Relaxed surfaces of HgZnS2 (R3m)

Miller indices refer to the conventional cell with roughly a = 4.0 Å, c = 20.0 Å. A slab's termination, or an adsorbate's site, needn't be the most stable one. Unless it was free, the lattice is the bulk crystal's, which may come from another functional.

A (11-20) slab (7 Hg, 14 S and 7 Zn atoms), relaxed in r2SCAN:
28
Lattice="6.8831 0 0 2.2944 6.6099 0 0 0 26.0618" pbc="T T F"
S 4.623 5.442 6.707
S 6.806 2.595 7.18
Hg 0.432 0.231 7.294
Zn 4.736 3.406 7.698
Hg 5.732 6.48 8.777
S 8.06 5.559 8.949
Zn 7.947 3.247 9.107
S 3.321 2.431 9.186
S 4.562 5.543 10.938
Hg 6.816 0.006 11.015
S 6.812 2.541 11.088
Zn 4.519 3.221 11.122
S 3.358 2.484 13.031
Zn 7.978 3.238 13.031
S 7.997 5.56 13.031
Hg 5.625 6.514 13.031
Zn 4.519 3.221 14.94
Hg 6.816 0.006 15.047
S 6.812 2.541 14.974
S 4.562 5.543 15.124
S 3.321 2.431 16.876
Zn 7.947 3.247 16.955
S 8.06 5.559 17.112
Hg 5.732 6.48 17.284
Zn 4.736 3.406 18.364
Hg 0.432 0.231 18.768
S 6.806 2.595 18.882
S 4.623 5.442 19.355

A (01-18) slab (7 Hg, 14 S and 7 Zn atoms), relaxed in r2SCAN with the first 12 atoms held:
28
Lattice="3.9739 0 0 0 11.31 0 0 0 26.4484" pbc="T T F"
S 0 1.52 11.093
Zn 1.987 8.686 11.227
Hg 1.987 3.081 11.297
S 0 7.348 11.333
S 1.987 10.038 13.104
Zn 0 5.893 13.238
Hg 0 0.289 13.309
S 1.987 4.556 13.344
S 0 7.245 15.115
Zn 1.987 3.1 15.249
Hg 1.987 8.806 15.32
S 0 1.763 15.356
S 0 7.242 6.803
S 0 1.469 7.321
Hg 1.987 8.476 7.566
Zn 1.987 2.505 7.819
Hg 0 6.028 9.034
S 1.987 4.4 9.092
Zn 0 0.142 9.206
S 1.987 10.157 9.389
S 1.987 4.436 17.189
S 1.987 10.4 17.248
Zn 0 0.379 17.314
Hg 0 6.049 17.413
Zn 1.987 8.652 18.723
Hg 1.987 2.607 18.83
S 0 7.684 19.317
S 0 1.288 19.447

A (10-14) slab (12 Hg, 24 S and 12 Zn atoms), relaxed in r2SCAN with the first 26 atoms held:
48
Lattice="7.9479 0 0 0 8.0465 0 0 0 31.1519" pbc="T T F"
S 0 6.011 11.285
S 3.974 6.011 11.285
S 0 1.745 11.454
S 3.974 1.745 11.454
Hg 0 3.939 12.724
Hg 3.974 3.939 12.724
Zn 0 7.891 12.774
Zn 3.974 7.891 12.774
S 1.987 7.974 14.112
S 5.961 7.974 14.112
S 1.987 3.707 14.281
S 5.961 3.707 14.281
Zn 1.987 1.807 15.601
Zn 5.961 1.807 15.601
Hg 1.987 5.902 15.551
Hg 5.961 5.902 15.551
S 0 1.89 16.94
S 3.974 1.89 16.94
S 0 5.67 17.108
S 3.974 5.67 17.108
Zn 0 3.77 18.428
Zn 3.974 3.77 18.428
Hg 0 7.864 18.378
Hg 3.974 7.864 18.378
S 1.987 3.853 19.767
S 5.961 3.853 19.767
Hg 0 7.667 8.093
Zn 3.974 4.018 8.439
S 2.299 7.686 8.387
S 5.649 7.686 8.387
S 1.846 4.011 8.574
S 6.102 4.011 8.574
Hg 1.989 1.752 9.853
Hg 5.959 1.752 9.853
Zn 1.998 5.927 9.967
Zn 5.95 5.927 9.967
S 1.994 7.796 19.954
S 5.954 7.796 19.954
Zn 1.988 5.792 21.139
Zn 5.96 5.792 21.139
Hg 1.979 1.867 21.425
Hg 5.968 1.867 21.425
S 0 6.085 22.443
S 3.974 5.627 22.455
Zn 3.974 7.739 22.817
S 0 1.543 23.099
S 3.974 1.823 23.064
Hg 0 3.864 23.098

A (01-15) slab (6 Hg, 12 S and 6 Zn atoms), relaxed in r2SCAN with the first 8 atoms held:
24
Lattice="3.9739 0 0 1.987 8.7516 0 0 0 28.6527" pbc="T T F"
Zn 3.974 2.924 12.269
S 1.987 1.647 12.679
Hg 1.987 6.238 13.625
S 3.974 4.671 13.785
Zn 1.987 0.669 14.868
S 1.987 8.143 15.279
Hg 3.974 3.982 16.224
S 1.987 2.416 16.384
S 1.987 5.857 7.436
Zn 3.974 6.963 7.663
S 1.987 0.433 8.185
Hg 3.974 1.777 8.798
Zn 1.987 5.111 9.628
S 3.974 3.853 10.085
S 1.987 6.929 11.076
Hg 3.974 8.485 11.082
Zn 1.987 7.128 17.471
S 3.974 5.911 17.827
S 3.974 0.163 18.943
Hg 1.987 1.787 19.001
Zn 3.974 4.871 20.15
S 1.987 3.717 20.419
Hg 1.987 7.509 20.978
S 3.974 6.43 21.896
